Relaxed structures from a DFT study of Cl substituting for Si at the Σ9 (221)[1-10] symmetric tilt grain boundary in fluorite CoSi2

They can include metastable forms and reference structures, such as a clean host or a free molecule. Learned potentials proposed many of the starting structures, and made any amorphous part.

A periodic cell (ClCo84Si167), relaxed in r2SCAN with the first 42 atoms held:
252
Lattice="11.276 0 0 0 11.276 0 0 0 24.9794" pbc="T T T"
Si 0.94 6.16 0.242
Si 4.698 6.16 0.242
Si 8.457 6.16 0.242
Co 2.819 4.987 0.597
Co 6.578 4.987 0.597
Co 10.336 4.987 0.597
Si 0.94 3.656 0.816
Si 4.698 3.656 0.816
Si 8.457 3.656 0.816
Si 2.819 9.243 1.074
Si 6.578 9.243 1.074
Si 10.336 9.243 1.074
Co 0.94 8.095 1.354
Co 4.698 8.095 1.354
Co 8.457 8.095 1.354
Si 2.819 6.859 1.876
Si 6.578 6.859 1.876
Si 10.336 6.859 1.876
Si 0.94 1.265 1.994
Si 4.698 1.265 1.994
Si 8.457 1.265 1.994
Si 0.94 6.903 22.986
Si 4.698 6.903 22.986
Si 8.457 6.903 22.986
Si 2.819 1.221 23.104
Si 6.578 1.221 23.104
Si 10.336 1.221 23.104
Co 0.94 2.457 23.626
Co 4.698 2.457 23.626
Co 8.457 2.457 23.626
Si 2.819 3.605 23.905
Si 6.578 3.605 23.905
Si 10.336 3.605 23.905
Si 0.94 9.294 24.164
Si 4.698 9.294 24.164
Si 8.457 9.294 24.164
Co 2.819 10.625 24.382
Co 6.578 10.625 24.382
Co 10.336 10.625 24.382
Si 0.94 0.522 24.738
Si 4.698 0.522 24.738
Si 8.457 0.522 24.738
Co 2.82 0.001 2.102
Co 6.578 0.003 2.099
Co 10.337 0.003 2.099
Si 2.819 4.379 2.745
Si 6.578 4.377 2.745
Si 10.337 4.378 2.745
Si 0.94 9.981 2.71
Si 4.7 9.981 2.71
Si 8.458 9.982 2.71
Co 0.94 3.133 3.106
Co 4.699 3.133 3.107
Co 8.457 3.133 3.109
Si 2.82 1.87 3.57
Si 6.579 1.869 3.57
Si 10.337 1.869 3.57
Si 0.94 7.489 3.61
Si 4.7 7.489 3.61
Si 8.458 7.489 3.612
Co 2.82 6.257 4.072
Co 6.58 6.255 4.07
Co 10.337 6.255 4.07
Si 2.823 10.654 4.405
Si 6.582 10.656 4.403
Si 10.339 10.657 4.403
Si 0.942 4.994 4.502
Si 4.7 4.994 4.501
Si 8.459 4.992 4.507
Co 0.942 9.404 4.874
Co 4.705 9.403 4.874
Co 8.461 9.408 4.875
Si 0.943 2.517 5.349
Si 4.705 2.516 5.348
Si 8.462 2.514 5.353
Si 2.823 8.146 5.374
Si 6.585 8.141 5.373
Si 10.338 8.141 5.374
Co 2.825 1.254 5.754
Co 6.584 1.251 5.755
Co 10.341 1.252 5.755
Si 0.944 0.002 6.193
Si 4.705 0.002 6.192
Si 8.463 11.274 6.209
Si 2.825 5.619 6.266
Si 6.585 5.604 6.261
Si 10.34 5.605 6.261
Co 8.463 4.35 6.735
Co 0.948 4.359 6.726
Co 4.702 4.357 6.725
Si 2.825 3.095 7.139
Si 6.582 3.092 7.144
Si 10.346 3.092 7.144
Si 0.94 8.739 7.081
Si 4.714 8.739 7.08
Si 8.465 8.744 7.079
Co 2.827 7.499 7.589
Co 6.595 7.475 7.582
Co 10.335 7.476 7.583
Si 2.829 0.625 7.976
Si 6.595 0.624 7.977
Si 10.34 0.624 7.977
Si 0.95 6.242 8.057
Si 4.706 6.241 8.056
Si 8.466 6.219 8.074
Co 0.945 10.641 8.373
Co 4.715 10.64 8.373
Co 8.468 10.636 8.402
Si 2.83 9.416 8.838
Si 6.606 9.386 8.831
Si 10.331 9.387 8.832
Si 0.948 3.742 8.913
Si 4.709 3.742 8.912
Si 8.467 3.723 8.93
Co 2.83 2.466 9.404
Co 6.575 2.46 9.4
Co 10.361 2.461 9.401
Si 6.595 6.887 9.748
Si 10.34 6.888 9.748
Si 0.956 1.212 9.767
Si 4.704 1.212 9.766
Si 8.468 1.224 9.756
Si 2.83 6.946 9.76
Co 0.952 5.635 10.346
Co 4.705 5.634 10.344
Co 8.467 5.586 10.395
Si 6.57 4.339 10.504
Si 10.364 4.339 10.505
Si 2.829 4.388 10.453
Si 0.851 9.993 10.496
Si 4.813 9.992 10.496
Si 8.469 10.018 10.593
Co 2.832 8.841 11.095
Co 6.606 8.77 11.094
Co 10.335 8.771 11.095
Si 8.47 7.626 11.4
Si 0.961 7.651 11.403
Si 4.703 7.65 11.401
Si 6.54 1.881 11.679
Si 10.398 1.882 11.681
Si 2.831 2.137 11.709
Co 1.015 0.545 11.923
Co 4.647 0.544 11.922
Co 8.469 0.59 11.903
Si 6.593 10.677 12.259
Si 10.347 10.678 12.26
Cl 2.83 10.591 12.357
Si 2.839 5.077 12.705
Si 6.62 5.101 12.726
Si 10.335 5.101 12.727
Co 0.951 6.248 13.061
Co 4.726 6.248 13.06
Co 8.476 6.281 13.097
Si 2.837 7.531 13.302
Si 6.588 7.618 13.281
Si 10.36 7.619 13.281
Si 8.475 2.016 13.545
Si 0.957 1.992 13.59
Si 4.714 1.991 13.589
Co 6.591 3.155 13.814
Co 10.356 3.156 13.816
Co 2.836 3.168 13.853
Si 0.952 4.395 14.357
Si 4.718 4.394 14.356
Si 8.472 4.394 14.357
Si 6.578 10.055 14.517
Si 10.366 10.055 14.517
Co 8.471 0.018 14.627
Si 2.834 10.161 14.629
Co 0.918 0.059 14.79
Co 4.748 0.059 14.79
Si 2.832 1.315 15.246
Si 6.623 1.316 15.24
Si 10.318 1.316 15.241
Si 0.956 6.897 15.207
Si 4.714 6.898 15.207
Si 8.473 6.898 15.232
Co 2.833 8.185 15.532
Co 6.59 8.139 15.581
Co 10.353 8.138 15.581
Si 2.833 3.79 16.116
Si 6.59 3.782 16.092
Si 10.352 3.783 16.094
Si 0.934 9.397 16.096
Si 4.731 9.396 16.096
Si 8.47 9.406 16.059
Co 0.954 5.024 16.547
Co 4.71 5.024 16.547
Co 8.47 5.013 16.551
Si 8.469 0.627 16.926
Si 0.943 0.65 16.994
Si 4.718 0.649 16.993
Si 2.831 6.297 16.965
Si 6.59 6.279 16.985
Si 10.347 6.279 16.985
Co 2.829 1.895 17.419
Co 6.603 1.898 17.407
Co 10.331 1.899 17.408
Si 2.829 8.76 17.833
Si 6.59 8.752 17.843
Si 10.344 8.752 17.843
Si 0.942 3.15 17.888
Si 4.715 3.15 17.887
Si 8.466 3.154 17.898
Co 0.945 10.009 18.28
Co 4.71 10.01 18.28
Co 8.466 10.016 18.252
Si 6.59 0.002 18.718
Si 10.34 0.002 18.718
Si 0.947 5.647 18.749
Si 4.707 5.648 18.748
Si 2.827 11.268 18.716
Si 8.465 5.645 18.752
Co 2.826 6.904 19.198
Co 6.586 6.899 19.212
Co 10.343 6.898 19.212
Si 2.825 2.536 19.622
Si 6.586 2.53 19.613
Si 10.339 2.53 19.614
Si 0.943 8.159 19.632
Si 4.706 8.159 19.632
Si 8.463 8.166 19.624
Co 0.943 3.789 20.104
Co 4.705 3.789 20.103
Co 8.462 3.791 20.11
Si 0.942 10.643 20.493
Si 4.703 10.643 20.493
Si 8.461 10.642 20.478
Si 2.823 5.036 20.566
Si 6.582 5.035 20.574
Si 10.34 5.035 20.574
Co 2.821 0.634 20.909
Co 6.582 0.632 20.91
Co 10.337 0.632 20.91
Si 0.94 1.867 21.366
Si 4.702 1.867 21.367
Si 8.459 1.867 21.367
Si 2.822 7.51 21.397
Si 6.58 7.511 21.404
Si 10.339 7.511 21.404
Co 0.942 8.772 21.874
Co 4.699 8.773 21.874
Co 8.459 8.774 21.869
Si 2.82 10.022 22.233
Si 6.579 10.022 22.233
Si 10.337 10.022 22.233
Si 0.941 4.35 22.269
Si 4.701 4.35 22.269
Si 8.459 4.351 22.273
Co 2.82 5.643 22.873
Co 6.579 5.644 22.882
Co 10.337 5.645 22.881

A periodic cell (ClCo84Si167), relaxed in r2SCAN with the first 42 atoms held:
252
Lattice="11.276 0 0 0 11.276 0 0 0 24.9794" pbc="T T T"
Si 0.94 6.16 0.242
Si 4.698 6.16 0.242
Si 8.457 6.16 0.242
Co 2.819 4.987 0.597
Co 6.578 4.987 0.597
Co 10.336 4.987 0.597
Si 0.94 3.656 0.816
Si 4.698 3.656 0.816
Si 8.457 3.656 0.816
Si 2.819 9.243 1.074
Si 6.578 9.243 1.074
Si 10.336 9.243 1.074
Co 0.94 8.095 1.354
Co 4.698 8.095 1.354
Co 8.457 8.095 1.354
Si 2.819 6.859 1.876
Si 6.578 6.859 1.876
Si 10.336 6.859 1.876
Si 0.94 1.265 1.994
Si 4.698 1.265 1.994
Si 8.457 1.265 1.994
Si 0.94 6.903 22.986
Si 4.698 6.903 22.986
Si 8.457 6.903 22.986
Si 2.819 1.221 23.104
Si 6.578 1.221 23.104
Si 10.336 1.221 23.104
Co 0.94 2.457 23.626
Co 4.698 2.457 23.626
Co 8.457 2.457 23.626
Si 2.819 3.605 23.905
Si 6.578 3.605 23.905
Si 10.336 3.605 23.905
Si 0.94 9.294 24.164
Si 4.698 9.294 24.164
Si 8.457 9.294 24.164
Co 2.819 10.625 24.382
Co 6.578 10.625 24.382
Co 10.336 10.625 24.382
Si 0.94 0.522 24.738
Si 4.698 0.522 24.738
Si 8.457 0.522 24.738
Co 2.82 0.005 2.117
Co 6.58 0.005 2.1
Co 10.336 0.005 2.1
Si 2.82 4.387 2.747
Si 6.578 4.387 2.748
Si 10.337 4.388 2.748
Si 0.94 9.989 2.713
Si 4.7 9.989 2.713
Si 8.458 9.986 2.712
Co 0.942 3.136 3.106
Co 4.698 3.135 3.106
Co 8.458 3.139 3.109
Si 2.82 1.875 3.59
Si 6.58 1.874 3.572
Si 10.337 1.874 3.572
Si 0.938 7.516 3.615
Si 4.702 7.516 3.615
Si 8.458 7.508 3.614
Co 2.82 6.282 4.064
Co 6.58 6.276 4.07
Co 10.337 6.277 4.07
Si 2.822 10.687 4.428
Si 6.584 10.673 4.409
Si 10.335 10.674 4.409
Si 0.941 5.015 4.474
Si 4.7 5.014 4.473
Si 8.459 5.01 4.494
Co 0.94 9.438 4.883
Co 4.704 9.436 4.883
Co 8.46 9.422 4.879
Si 0.939 2.527 5.346
Si 4.708 2.526 5.345
Si 8.461 2.531 5.349
Si 2.822 8.184 5.354
Si 6.58 8.167 5.376
Si 10.342 8.168 5.377
Co 2.824 1.286 5.809
Co 6.586 1.263 5.764
Co 10.338 1.264 5.764
Si 0.944 0.023 6.236
Si 4.705 0.022 6.235
Si 8.463 0.005 6.227
Si 6.59 5.649 6.263
Si 10.335 5.649 6.263
Si 2.825 5.652 6.255
Co 0.943 4.389 6.683
Co 4.707 4.388 6.681
Co 8.463 4.389 6.72
Si 6.598 3.118 7.121
Si 10.331 3.119 7.122
Si 0.939 8.812 7.103
Si 4.715 8.812 7.102
Si 8.464 8.773 7.095
Si 2.825 3.156 7.16
Co 6.579 7.525 7.589
Co 10.351 7.526 7.59
Co 2.827 7.556 7.552
Si 6.595 0.642 7.993
Si 10.338 0.643 7.993
Si 0.961 6.277 8.019
Si 4.695 6.277 8.018
Si 2.829 0.717 8.056
Si 8.466 6.273 8.058
Co 8.467 10.642 8.424
Co 0.958 10.701 8.445
Co 4.7 10.7 8.445
Si 0.862 3.738 8.814
Si 4.795 3.738 8.813
Si 8.466 3.778 8.913
Si 6.577 9.421 8.879
Si 10.359 9.422 8.879
Si 2.829 9.463 8.867
Co 6.606 2.499 9.394
Co 10.328 2.499 9.394
Co 2.829 2.623 9.489
Si 2.829 7.075 9.705
Si 8.467 1.242 9.755
Si 0.956 1.291 9.802
Si 4.702 1.29 9.801
Si 6.574 6.916 9.752
Si 10.361 6.917 9.753
Co 4.695 5.669 10.248
Co 8.467 5.646 10.335
Co 0.964 5.669 10.25
Si 6.574 4.405 10.488
Si 10.36 4.406 10.488
Si 0.945 10.037 10.624
Si 4.717 10.036 10.624
Si 8.469 10.022 10.617
Cl 2.829 4.481 10.656
Co 2.831 8.829 11.144
Co 6.583 8.783 11.137
Co 10.356 8.784 11.137
Si 0.967 7.641 11.416
Si 4.696 7.64 11.415
Si 8.47 7.643 11.409
Si 6.589 1.959 11.686
Si 10.347 1.96 11.687
Si 2.831 1.845 11.763
Co 0.926 0.6 11.932
Co 4.735 0.6 11.932
Co 8.468 0.624 11.895
Si 2.831 10.721 12.286
Si 6.616 10.713 12.258
Si 10.321 10.713 12.259
Si 6.595 5.053 12.741
Si 10.353 5.053 12.741
Si 2.834 5.085 12.934
Co 0.957 6.242 13.086
Co 4.712 6.241 13.083
Co 8.473 6.243 13.079
Si 2.833 7.609 13.28
Si 6.596 7.576 13.294
Si 10.346 7.577 13.294
Si 0.949 1.991 13.599
Si 4.72 1.991 13.598
Si 8.473 1.99 13.578
Co 2.834 3.126 13.891
Co 6.598 3.135 13.875
Co 10.346 3.134 13.876
Si 0.929 4.367 14.389
Si 4.737 4.367 14.388
Si 8.471 4.378 14.374
Si 2.833 9.987 14.513
Si 6.587 9.973 14.491
Si 10.354 9.973 14.491
Co 0.949 11.236 14.631
Co 4.715 11.236 14.63
Co 8.47 11.226 14.591
Si 2.831 1.244 15.244
Si 6.596 1.248 15.227
Si 10.342 1.248 15.228
Si 0.951 6.856 15.242
Si 4.714 6.856 15.24
Si 8.47 6.857 15.229
Co 2.832 8.099 15.592
Co 6.589 8.098 15.595
Co 10.349 8.098 15.596
Si 2.832 3.746 16.136
Si 6.597 3.745 16.126
Si 10.342 3.745 16.126
Si 0.949 9.363 16.077
Si 4.711 9.363 16.077
Si 8.468 9.364 16.067
Co 0.949 4.979 16.576
Co 4.712 4.979 16.575
Co 8.469 4.984 16.568
Si 0.947 0.585 16.924
Si 4.712 0.585 16.923
Si 8.467 0.58 16.908
Si 2.83 6.241 16.99
Si 6.59 6.245 17.001
Si 10.345 6.245 17.001
Co 2.828 1.834 17.403
Co 6.592 1.833 17.391
Co 10.34 1.833 17.392
Si 2.828 8.723 17.846
Si 6.587 8.723 17.843
Si 10.344 8.723 17.843
Si 0.945 3.093 17.891
Si 4.71 3.094 17.891
Si 8.466 3.099 17.889
Co 0.947 9.986 18.261
Co 4.706 9.986 18.261
Co 8.464 9.989 18.254
Si 2.825 11.239 18.725
Si 6.584 11.241 18.722
Si 10.342 11.24 18.723
Si 0.944 5.625 18.766
Si 4.708 5.625 18.766
Si 8.464 5.625 18.761
Co 2.825 6.874 19.215
Co 6.586 6.879 19.221
Co 10.341 6.879 19.221
Si 2.824 2.502 19.607
Si 6.585 2.499 19.6
Si 10.34 2.499 19.601
Si 0.944 8.142 19.631
Si 4.704 8.141 19.631
Si 8.462 8.145 19.629
Co 0.942 3.76 20.102
Co 4.705 3.76 20.102
Co 8.461 3.762 20.101
Si 0.943 10.627 20.479
Si 4.702 10.627 20.479
Si 8.46 10.628 20.476
Si 2.822 5.009 20.571
Si 6.582 5.012 20.574
Si 10.339 5.012 20.574
Co 2.821 0.614 20.913
Co 6.58 0.615 20.911
Co 10.339 0.615 20.911
Si 0.941 1.847 21.369
Si 4.7 1.847 21.369
Si 8.458 1.848 21.369
Si 2.821 7.501 21.401
Si 6.58 7.502 21.405
Si 10.338 7.503 21.405
Co 0.943 8.767 21.871
Co 4.698 8.767 21.871
Co 8.458 8.768 21.871
Si 2.82 10.012 22.238
Si 6.577 10.011 22.237
Si 10.337 10.011 22.237
Si 0.941 4.341 22.265
Si 4.7 4.341 22.265
Si 8.459 4.342 22.266
Co 2.82 5.638 22.874
Co 6.577 5.64 22.879
Co 10.338 5.64 22.878

A periodic cell (ClCo84Si167), relaxed in r2SCAN with the first 42 atoms held:
252
Lattice="11.276 0 0 0 11.276 0 0 0 24.9794" pbc="T T T"
Si 0.94 6.16 0.242
Si 4.698 6.16 0.242
Si 8.457 6.16 0.242
Co 2.819 4.987 0.597
Co 6.578 4.987 0.597
Co 10.336 4.987 0.597
Si 0.94 3.656 0.816
Si 4.698 3.656 0.816
Si 8.457 3.656 0.816
Si 2.819 9.243 1.074
Si 6.578 9.243 1.074
Si 10.336 9.243 1.074
Co 0.94 8.095 1.354
Co 4.698 8.095 1.354
Co 8.457 8.095 1.354
Si 2.819 6.859 1.876
Si 6.578 6.859 1.876
Si 10.336 6.859 1.876
Si 0.94 1.265 1.994
Si 4.698 1.265 1.994
Si 8.457 1.265 1.994
Si 0.94 6.903 22.986
Si 4.698 6.903 22.986
Si 8.457 6.903 22.986
Si 2.819 1.221 23.104
Si 6.578 1.221 23.104
Si 10.336 1.221 23.104
Co 0.94 2.457 23.626
Co 4.698 2.457 23.626
Co 8.457 2.457 23.626
Si 2.819 3.605 23.905
Si 6.578 3.605 23.905
Si 10.336 3.605 23.905
Si 0.94 9.294 24.164
Si 4.698 9.294 24.164
Si 8.457 9.294 24.164
Co 2.819 10.625 24.382
Co 6.578 10.625 24.382
Co 10.336 10.625 24.382
Si 0.94 0.522 24.738
Si 4.698 0.522 24.738
Si 8.457 0.522 24.738
Co 2.82 0.005 2.099
Co 6.579 0.006 2.097
Co 10.337 0.006 2.098
Si 2.819 4.384 2.748
Si 6.577 4.386 2.748
Si 10.338 4.386 2.749
Si 0.94 9.988 2.707
Si 4.699 9.988 2.706
Si 8.458 9.987 2.708
Co 0.941 3.136 3.108
Co 4.699 3.136 3.108
Co 8.458 3.138 3.108
Si 2.82 1.874 3.575
Si 6.579 1.876 3.572
Si 10.337 1.876 3.572
Si 0.941 7.501 3.612
Si 4.699 7.501 3.612
Si 8.458 7.505 3.614
Co 2.82 6.268 4.069
Co 6.579 6.271 4.071
Co 10.337 6.271 4.072
Si 2.822 10.672 4.406
Si 6.582 10.673 4.404
Si 10.339 10.672 4.405
Si 0.94 5.005 4.496
Si 4.701 5.006 4.496
Si 8.459 5.009 4.495
Co 0.942 9.422 4.868
Co 4.704 9.422 4.868
Co 8.461 9.427 4.874
Si 0.944 2.532 5.355
Si 4.704 2.533 5.356
Si 8.463 2.536 5.355
Si 2.823 8.166 5.363
Si 6.584 8.167 5.37
Si 10.339 8.167 5.37
Co 2.825 1.267 5.768
Co 6.586 1.268 5.763
Co 10.34 1.267 5.763
Si 0.943 0.01 6.205
Si 4.708 0.01 6.205
Si 8.463 0.01 6.218
Si 2.825 5.636 6.261
Si 6.585 5.649 6.269
Si 10.341 5.649 6.269
Co 0.943 4.385 6.72
Co 4.709 4.386 6.72
Co 8.464 4.391 6.72
Si 2.827 3.127 7.13
Si 6.588 3.125 7.13
Si 10.34 3.125 7.13
Si 0.948 8.771 7.079
Si 4.706 8.771 7.08
Si 8.466 8.792 7.091
Co 2.828 7.517 7.57
Co 6.593 7.537 7.584
Co 10.339 7.536 7.584
Si 2.83 0.64 7.984
Si 6.602 0.647 7.981
Si 10.335 0.647 7.982
Si 0.939 6.28 8.04
Si 4.719 6.281 8.039
Si 8.466 6.281 8.053
Co 0.948 10.643 8.396
Co 4.713 10.644 8.397
Co 8.469 10.663 8.427
Si 0.938 3.792 8.914
Si 4.721 3.792 8.913
Si 8.468 3.798 8.914
Si 2.832 9.424 8.852
Si 6.594 9.431 8.88
Si 10.344 9.43 8.88
Co 2.83 2.54 9.349
Co 6.604 2.523 9.392
Co 10.333 2.523 9.391
Si 0.894 1.242 9.65
Si 4.769 1.242 9.65
Si 2.831 6.957 9.739
Si 8.469 1.266 9.761
Si 6.605 6.982 9.758
Si 10.333 6.981 9.758
Co 0.911 5.699 10.306
Co 4.75 5.701 10.304
Co 8.469 5.697 10.335
Si 2.831 4.56 10.42
Si 6.601 4.427 10.48
Si 10.336 4.426 10.48
Si 0.974 10.089 10.614
Si 4.692 10.088 10.614
Si 8.471 10.082 10.629
Co 2.833 8.805 11.103
Co 6.581 8.87 11.156
Co 10.361 8.869 11.156
Si 0.949 7.684 11.408
Si 4.718 7.684 11.407
Si 8.471 7.702 11.425
Cl 2.832 2.046 11.575
Si 6.593 2.025 11.706
Si 10.347 2.025 11.706
Co 1.029 0.721 11.877
Co 4.636 0.721 11.877
Co 8.47 0.662 11.916
Si 6.514 10.823 12.246
Si 10.428 10.823 12.246
Si 2.833 10.635 12.314
Si 2.837 5.063 12.743
Si 6.599 5.076 12.735
Si 10.352 5.076 12.735
Co 0.954 6.275 13.067
Co 4.719 6.274 13.066
Co 8.475 6.271 13.067
Si 2.836 7.593 13.284
Si 6.599 7.596 13.295
Si 10.348 7.597 13.296
Si 8.473 2.014 13.61
Si 0.886 1.999 13.695
Si 4.783 1.999 13.694
Co 6.612 3.179 13.902
Co 10.333 3.18 13.902
Co 2.834 3.155 13.979
Si 0.95 4.412 14.368
Si 4.718 4.411 14.366
Si 8.472 4.421 14.383
Si 2.833 9.967 14.529
Si 6.609 9.982 14.459
Si 10.334 9.982 14.459
Co 0.953 11.224 14.588
Co 4.712 11.224 14.587
Co 8.47 11.254 14.644
Si 2.832 1.236 15.227
Si 6.604 1.26 15.237
Si 10.336 1.26 15.237
Si 0.951 6.866 15.23
Si 4.716 6.866 15.228
Si 8.472 6.869 15.227
Co 2.833 8.093 15.608
Co 6.595 8.115 15.59
Co 10.347 8.115 15.591
Si 2.832 3.764 16.148
Si 6.596 3.766 16.14
Si 10.344 3.766 16.14
Si 0.941 9.369 16.069
Si 4.722 9.369 16.069
Si 8.469 9.381 16.073
Co 0.949 4.994 16.57
Co 4.713 4.994 16.569
Co 8.469 5.004 16.583
Si 0.946 0.588 16.913
Si 4.713 0.588 16.912
Si 8.467 0.594 16.934
Si 2.83 6.251 17.006
Si 6.588 6.262 16.997
Si 10.348 6.262 16.998
Co 2.828 1.833 17.388
Co 6.585 1.845 17.396
Co 10.347 1.844 17.396
Si 2.828 8.727 17.849
Si 6.588 8.732 17.842
Si 10.344 8.732 17.843
Si 0.95 3.106 17.888
Si 4.705 3.106 17.888
Si 8.466 3.11 17.89
Co 0.949 9.994 18.254
Co 4.705 9.994 18.253
Co 8.464 9.994 18.262
Si 2.826 11.245 18.724
Si 6.584 11.248 18.722
Si 10.344 11.248 18.722
Si 0.947 5.632 18.762
Si 4.706 5.632 18.762
Si 8.465 5.636 18.772
Co 2.826 6.882 19.226
Co 6.582 6.886 19.221
Co 10.345 6.886 19.221
Si 2.824 2.502 19.598
Si 6.582 2.506 19.604
Si 10.343 2.506 19.604
Si 0.947 8.149 19.63
Si 4.702 8.149 19.63
Si 8.462 8.147 19.631
Co 0.946 3.766 20.1
Co 4.701 3.766 20.1
Co 8.462 3.765 20.103
Si 0.943 10.631 20.478
Si 4.701 10.631 20.477
Si 8.46 10.632 20.482
Si 2.822 5.016 20.576
Si 6.58 5.016 20.573
Si 10.341 5.016 20.573
Co 2.821 0.619 20.91
Co 6.579 0.619 20.911
Co 10.339 0.618 20.911
Si 0.942 1.852 21.368
Si 4.699 1.852 21.368
Si 8.458 1.851 21.368
Si 2.822 7.505 21.408
Si 6.58 7.505 21.407
Si 10.339 7.505 21.407
Co 0.941 8.771 21.872
Co 4.7 8.771 21.872
Co 8.458 8.77 21.872
Si 2.82 10.015 22.235
Si 6.579 10.014 22.236
Si 10.337 10.014 22.236
Si 0.942 4.343 22.266
Si 4.7 4.343 22.266
Si 8.459 4.343 22.266
Co 2.82 5.641 22.881
Co 6.579 5.639 22.876
Co 10.337 5.639 22.877
